Relaxed structures from a DFT study of MeCp adsorbed on Pt(111)

They can include metastable forms and reference structures, such as a clean host or a free molecule. Learned potentials proposed many of the starting structures, and made any amorphous part.

A slab (C6H7Pt76), relaxed in rev-vdW-DF2 with the first 38 atoms held:
89
Lattice="12.1874 0 0 -6.0937 10.5546 0 0 0 25" pbc="T T F"
Pt 0 0 6
Pt 4.811 0.555 6
Pt 9.622 1.111 6
Pt 2.245 1.667 6
Pt 7.056 2.222 6
Pt -0.321 2.777 6
Pt 4.49 3.333 6
Pt 9.301 3.889 6
Pt 1.924 4.444 6
Pt 6.735 5 6
Pt -0.641 5.555 6
Pt 4.169 6.111 6
Pt -3.207 6.666 6
Pt 1.604 7.222 6
Pt 6.414 7.777 6
Pt -0.962 8.333 6
Pt 3.849 8.888 6
Pt -3.528 9.444 6
Pt 1.283 9.999 6
Pt 3.207 0.37 8.283
Pt 8.018 0.926 8.283
Pt 0.641 1.481 8.283
Pt 5.452 2.037 8.283
Pt 10.263 2.592 8.283
Pt 2.886 3.148 8.283
Pt 7.697 3.703 8.283
Pt 0.321 4.259 8.283
Pt 5.132 4.814 8.283
Pt -2.245 5.37 8.283
Pt 2.566 5.925 8.283
Pt 7.377 6.481 8.283
Pt 0 7.036 8.283
Pt 4.811 7.592 8.283
Pt -2.566 8.147 8.283
Pt 2.245 8.703 8.283
Pt -5.132 9.258 8.283
Pt -0.321 9.814 8.283
Pt 4.49 10.369 8.283
Pt 6.416 0.736 10.52
Pt 8.673 2.403 10.529
Pt 6.099 3.509 10.531
Pt -1.269 4.067 10.525
Pt 3.532 4.624 10.537
Pt 8.348 5.188 10.531
Pt 0.968 5.732 10.532
Pt 5.785 6.294 10.526
Pt -1.598 6.849 10.537
Pt 3.216 7.404 10.534
Pt 0.642 8.519 10.53
Pt 2.896 10.181 10.536
Pt 1.613 0.183 10.58
Pt 11.246 1.277 10.563
Pt 3.823 1.844 10.588
Pt 1.305 2.932 10.591
Pt -4.15 7.989 10.591
Pt 5.47 9.085 10.561
Pt -1.951 9.624 10.591
Pt 4.92 0.568 12.796
Pt 9.62 1.122 12.832
Pt 7.09 2.231 12.832
Pt -0.356 2.826 12.811
Pt 4.54 3.369 12.822
Pt 9.311 3.887 12.832
Pt 1.939 4.491 12.835
Pt 6.767 4.993 12.83
Pt -0.62 5.564 12.839
Pt 4.178 6.112 12.832
Pt -3.178 6.626 12.835
Pt 1.625 7.23 12.832
Pt 6.394 7.721 12.807
Pt -0.905 8.307 12.826
Pt 3.848 8.881 12.829
Pt 1.32 9.995 12.834
Pt 6.069 10.548 12.921
Pt 2.273 1.718 12.997
Pt -3.482 9.403 13.001
C 0.615 0.069 14.931
C 2.799 1.072 15.021
C 1.392 1.352 14.976
C -4.426 9.555 14.978
C -3.122 10.154 15.022
H 3.554 1.743 15.43
H 0.938 2.268 15.359
H -4.655 8.56 15.363
H -2.232 9.678 15.433
H 10.909 0.743 15.744
H 5.023 9.53 15.745
C 5.543 10.487 15.892
H 5.91 10.531 16.934

A slab (C6H7Pt76), relaxed in rev-vdW-DF2 with the first 38 atoms held:
89
Lattice="12.1874 0 0 -6.0937 10.5546 0 0 0 25" pbc="T T F"
Pt 0 0 6
Pt 4.811 0.555 6
Pt 9.622 1.111 6
Pt 2.245 1.667 6
Pt 7.056 2.222 6
Pt -0.321 2.777 6
Pt 4.49 3.333 6
Pt 9.301 3.889 6
Pt 1.924 4.444 6
Pt 6.735 5 6
Pt -0.641 5.555 6
Pt 4.169 6.111 6
Pt -3.207 6.666 6
Pt 1.604 7.222 6
Pt 6.414 7.777 6
Pt -0.962 8.333 6
Pt 3.849 8.888 6
Pt -3.528 9.444 6
Pt 1.283 9.999 6
Pt 3.207 0.37 8.283
Pt 8.018 0.926 8.283
Pt 0.641 1.481 8.283
Pt 5.452 2.037 8.283
Pt 10.263 2.592 8.283
Pt 2.886 3.148 8.283
Pt 7.697 3.703 8.283
Pt 0.321 4.259 8.283
Pt 5.132 4.814 8.283
Pt -2.245 5.37 8.283
Pt 2.566 5.925 8.283
Pt 7.377 6.481 8.283
Pt 0 7.036 8.283
Pt 4.811 7.592 8.283
Pt -2.566 8.147 8.283
Pt 2.245 8.703 8.283
Pt -5.132 9.258 8.283
Pt -0.321 9.814 8.283
Pt 4.49 10.369 8.283
Pt 1.611 0.188 10.53
Pt 6.418 0.733 10.531
Pt 11.235 1.291 10.521
Pt 3.853 1.849 10.535
Pt 8.667 2.406 10.535
Pt 6.091 3.519 10.532
Pt 8.346 5.181 10.538
Pt 5.773 6.29 10.52
Pt -4.155 7.955 10.531
Pt 5.458 9.061 10.529
Pt -1.913 9.622 10.525
Pt 2.888 10.178 10.536
Pt 1.304 2.995 10.597
Pt -1.268 4.087 10.56
Pt 3.5 4.624 10.592
Pt 0.97 5.736 10.586
Pt -1.584 6.829 10.565
Pt 3.181 7.398 10.585
Pt 0.66 8.487 10.587
Pt 4.828 0.562 12.84
Pt 9.623 1.108 12.83
Pt 2.273 1.621 12.831
Pt 7.071 2.228 12.832
Pt -0.348 2.718 12.792
Pt 4.538 3.306 12.829
Pt 9.295 3.88 12.835
Pt 6.769 4.992 12.835
Pt 4.274 6.117 12.795
Pt -3.21 6.672 12.837
Pt 6.445 7.782 12.831
Pt -1.001 8.377 12.808
Pt 3.897 8.922 12.818
Pt -3.521 9.437 12.832
Pt 1.292 10.044 12.832
Pt -6.066 10.545 12.827
Pt -0.663 5.536 12.928
Pt 1.961 4.397 13.034
Pt 1.631 7.275 12.985
C 0.017 5.637 14.919
C 2.358 5.203 15.032
C 2.166 6.671 15.01
C 0.754 6.93 14.978
C 1.064 4.569 15.059
H 0.287 7.847 15.341
H -0.151 2.814 15.428
H 3.259 4.749 15.448
H 2.916 7.357 15.408
H -0.882 5.536 15.541
H 1.595 2.571 15.7
C 0.773 3.293 15.793
H 0.628 3.532 16.863

A slab (C6H7Pt76), relaxed in rev-vdW-DF2 with the first 38 atoms held:
89
Lattice="12.1874 0 0 -6.0937 10.5546 0 0 0 25" pbc="T T F"
Pt 0 0 6
Pt 4.811 0.555 6
Pt 9.622 1.111 6
Pt 2.245 1.667 6
Pt 7.056 2.222 6
Pt -0.321 2.777 6
Pt 4.49 3.333 6
Pt 9.301 3.889 6
Pt 1.924 4.444 6
Pt 6.735 5 6
Pt -0.641 5.555 6
Pt 4.169 6.111 6
Pt -3.207 6.666 6
Pt 1.604 7.222 6
Pt 6.414 7.777 6
Pt -0.962 8.333 6
Pt 3.849 8.888 6
Pt -3.528 9.444 6
Pt 1.283 9.999 6
Pt 3.207 0.37 8.283
Pt 8.018 0.926 8.283
Pt 0.641 1.481 8.283
Pt 5.452 2.037 8.283
Pt 10.263 2.592 8.283
Pt 2.886 3.148 8.283
Pt 7.697 3.703 8.283
Pt 0.321 4.259 8.283
Pt 5.132 4.814 8.283
Pt -2.245 5.37 8.283
Pt 2.566 5.925 8.283
Pt 7.377 6.481 8.283
Pt 0 7.036 8.283
Pt 4.811 7.592 8.283
Pt -2.566 8.147 8.283
Pt 2.245 8.703 8.283
Pt -5.132 9.258 8.283
Pt -0.321 9.814 8.283
Pt 4.49 10.369 8.283
Pt 1.6 0.185 10.537
Pt 6.415 0.745 10.532
Pt 11.223 1.289 10.532
Pt 3.849 1.855 10.525
Pt 8.659 2.408 10.537
Pt 1.286 2.966 10.534
Pt -1.288 4.076 10.533
Pt 0.967 5.739 10.535
Pt -1.604 6.854 10.518
Pt 0.651 8.518 10.528
Pt -1.929 9.624 10.529
Pt 2.892 10.177 10.522
Pt 6.104 3.538 10.564
Pt 3.547 4.653 10.585
Pt 8.321 5.183 10.562
Pt 5.775 6.297 10.586
Pt 3.231 7.379 10.588
Pt -4.205 7.957 10.595
Pt 5.47 9.044 10.591
Pt 0.004 0.053 12.828
Pt 4.824 0.555 12.829
Pt 9.621 1.139 12.836
Pt 2.239 1.675 12.834
Pt 7.065 2.209 12.835
Pt -0.325 2.793 12.831
Pt 4.482 3.273 12.805
Pt 9.323 3.883 12.837
Pt 1.894 4.434 12.83
Pt -0.629 5.557 12.832
Pt -3.133 6.665 12.791
Pt 1.559 7.246 12.824
Pt -0.958 8.354 12.829
Pt 3.798 8.973 12.8
Pt -3.495 9.482 12.828
Pt 1.272 10.015 12.834
Pt 6.769 4.98 12.929
Pt 4.119 6.109 12.989
Pt 6.445 7.827 13.03
C 6.345 5.523 14.919
C 4.856 5.518 14.979
C 4.377 6.873 15.012
C 5.556 7.769 15.033
C 6.749 6.963 15.057
H 4.294 4.657 15.344
H -3.309 6.788 15.414
H 3.41 7.181 15.411
H 5.501 8.777 15.449
H 6.88 4.795 15.542
H -3.971 8.42 15.698
C -4.184 7.346 15.786
H 7.875 7.096 16.855

A slab (C6H7Pt76), relaxed in rev-vdW-DF2 with the first 38 atoms held:
89
Lattice="12.1874 0 0 -6.0937 10.5546 0 0 0 25" pbc="T T F"
Pt 0 0 6
Pt 4.811 0.555 6
Pt 9.622 1.111 6
Pt 2.245 1.667 6
Pt 7.056 2.222 6
Pt -0.321 2.777 6
Pt 4.49 3.333 6
Pt 9.301 3.889 6
Pt 1.924 4.444 6
Pt 6.735 5 6
Pt -0.641 5.555 6
Pt 4.169 6.111 6
Pt -3.207 6.666 6
Pt 1.604 7.222 6
Pt 6.414 7.777 6
Pt -0.962 8.333 6
Pt 3.849 8.888 6
Pt -3.528 9.444 6
Pt 1.283 9.999 6
Pt 3.207 0.37 8.283
Pt 8.018 0.926 8.283
Pt 0.641 1.481 8.283
Pt 5.452 2.037 8.283
Pt 10.263 2.592 8.283
Pt 2.886 3.148 8.283
Pt 7.697 3.703 8.283
Pt 0.321 4.259 8.283
Pt 5.132 4.814 8.283
Pt -2.245 5.37 8.283
Pt 2.566 5.925 8.283
Pt 7.377 6.481 8.283
Pt 0 7.036 8.283
Pt 4.811 7.592 8.283
Pt -2.566 8.147 8.283
Pt 2.245 8.703 8.283
Pt -5.132 9.258 8.283
Pt -0.321 9.814 8.283
Pt 4.49 10.369 8.283
Pt 6.413 0.725 10.53
Pt 11.224 1.282 10.526
Pt 3.845 1.842 10.538
Pt 8.656 2.4 10.528
Pt 1.278 2.953 10.532
Pt 6.097 3.514 10.519
Pt -1.286 4.068 10.533
Pt 3.532 4.624 10.533
Pt 0.953 5.735 10.533
Pt 3.209 7.397 10.538
Pt 0.638 8.503 10.525
Pt 2.896 10.168 10.53
Pt 1.609 0.164 10.555
Pt 8.352 5.212 10.596
Pt 5.789 6.317 10.59
Pt -1.638 6.843 10.594
Pt -4.169 7.953 10.583
Pt 5.476 9.037 10.593
Pt -1.941 9.617 10.557
Pt 12.155 0.05 12.806
Pt 4.829 0.557 12.829
Pt 9.611 1.087 12.834
Pt 2.24 1.683 12.831
Pt 7.056 2.191 12.828
Pt -0.321 2.776 12.836
Pt 4.473 3.312 12.831
Pt 9.314 3.824 12.815
Pt 1.919 4.43 12.83
Pt 6.697 4.901 12.796
Pt -0.614 5.524 12.836
Pt 4.128 6.079 12.829
Pt 1.609 7.203 12.838
Pt -0.9 8.338 12.805
Pt 3.814 8.886 12.837
Pt 1.288 9.993 12.829
Pt -3.512 9.482 12.892
Pt -3.184 6.61 13.034
Pt 6.371 7.749 13.011
C -3.774 8.896 14.889
C 6.846 7.103 15.047
C -3.041 7.603 14.993
C 6.97 8.531 14.982
C 8.214 6.51 15.097
H 6.218 9.233 15.344
H -2.019 7.554 15.372
H 7.818 4.424 15.52
H 5.988 6.577 15.468
H -3.417 9.737 15.497
H -2.673 4.916 15.756
C 8.471 5.241 15.859
H 8.264 5.423 16.929

A slab (C6H7Pt76), relaxed in rev-vdW-DF2 with the first 38 atoms held:
89
Lattice="12.1874 0 0 -6.0937 10.5546 0 0 0 25" pbc="T T F"
Pt 0 0 6
Pt 4.811 0.555 6
Pt 9.622 1.111 6
Pt 2.245 1.667 6
Pt 7.056 2.222 6
Pt -0.321 2.777 6
Pt 4.49 3.333 6
Pt 9.301 3.889 6
Pt 1.924 4.444 6
Pt 6.735 5 6
Pt -0.641 5.555 6
Pt 4.169 6.111 6
Pt -3.207 6.666 6
Pt 1.604 7.222 6
Pt 6.414 7.777 6
Pt -0.962 8.333 6
Pt 3.849 8.888 6
Pt -3.528 9.444 6
Pt 1.283 9.999 6
Pt 3.207 0.37 8.283
Pt 8.018 0.926 8.283
Pt 0.641 1.481 8.283
Pt 5.452 2.037 8.283
Pt 10.263 2.592 8.283
Pt 2.886 3.148 8.283
Pt 7.697 3.703 8.283
Pt 0.321 4.259 8.283
Pt 5.132 4.814 8.283
Pt -2.245 5.37 8.283
Pt 2.566 5.925 8.283
Pt 7.377 6.481 8.283
Pt 0 7.036 8.283
Pt 4.811 7.592 8.283
Pt -2.566 8.147 8.283
Pt 2.245 8.703 8.283
Pt -5.132 9.258 8.283
Pt -0.321 9.814 8.283
Pt 4.49 10.369 8.283
Pt 1.602 0.177 10.534
Pt 6.42 0.735 10.531
Pt 3.842 1.847 10.531
Pt 6.099 3.51 10.536
Pt 3.529 4.618 10.519
Pt 5.785 6.285 10.528
Pt 3.206 7.394 10.533
Pt -4.167 7.949 10.525
Pt 0.639 8.509 10.539
Pt 5.452 9.07 10.532
Pt -1.926 9.617 10.534
Pt 2.892 10.182 10.521
Pt 11.241 1.32 10.592
Pt 8.679 2.427 10.586
Pt 1.249 2.953 10.597
Pt -1.279 4.064 10.586
Pt 8.364 5.153 10.588
Pt 0.944 5.732 10.56
Pt -1.593 6.826 10.563
Pt 4.814 0.541 12.83
Pt 9.596 1.015 12.797
Pt 2.286 1.632 12.831
Pt 7.019 2.192 12.821
Pt 4.502 3.318 12.833
Pt 1.997 4.459 12.79
Pt 6.703 5.004 12.834
Pt 4.183 6.111 12.828
Pt -3.232 6.721 12.808
Pt 1.625 7.226 12.834
Pt 6.41 7.762 12.834
Pt -0.959 8.345 12.835
Pt 3.856 8.861 12.831
Pt -3.522 9.443 12.838
Pt 1.273 9.979 12.831
Pt 6.113 10.502 12.829
Pt -0.618 5.581 12.924
Pt -0.274 2.737 13.034
Pt 9.252 3.876 12.99
C -0.905 4.957 14.917
C -1.152 2.589 15.036
C 9.682 3.188 15.014
C -2.355 4.617 14.979
C -0.177 3.651 15.057
H 9.087 5.324 15.343
H 8.813 2.664 15.413
H 1.852 4.319 15.416
H 11.216 1.597 15.454
H -0.553 5.79 15.539
H 1.588 2.578 15.702
C 1.13 3.572 15.787
H 0.946 3.787 16.856
